Relaxed crystal structures

Mg2WO5 (Cmcm), relaxed in HSE06:
{"group": "Cmcm", "cell": {"a": 3.786, "b": 10.1, "c": 10.021}, "sites": [["Mg", "8f", 0, 0.1426, 0.0571], ["W", "4c", 0, 0.8248, 0.25], ["O", "4c", 0, 0.2874, 0.25], ["O", "8f", 0, 0.0441, 0.6244], ["O", "8f", 0, 0.2976, 0.5964]]}

Mg2CdWO6 (P-1), relaxed in HSE06:
{"group": "P-1", "cell": {"a": 6.413, "b": 6.213, "c": 5.993, "alpha": 88.84, "beta": 93.02, "gamma": 90.68}, "sites": [["W", "1a", 0, 0, 0], ["W", "1h", 0.5, 0.5, 0.5], ["Cd", "2i", 0.2497, 0.4438, 0.9477], ["Mg", "2i", 0.9867, 0.2623, 0.4452], ["Mg", "2i", 0.4362, 0.9402, 0.2463], ["O", "2i", 0.4355, 0.6123, 0.2033], ["O", "2i", 0.2047, 0.4746, 0.5537], ["O", "2i", 0.4979, 0.2126, 0.4107], ["O", "2i", 0.2861, 0.0547, 0.942], ["O", "2i", 0.9773, 0.287, 0.1088], ["O", "2i", 0.0929, 0.9246, 0.3005]]}
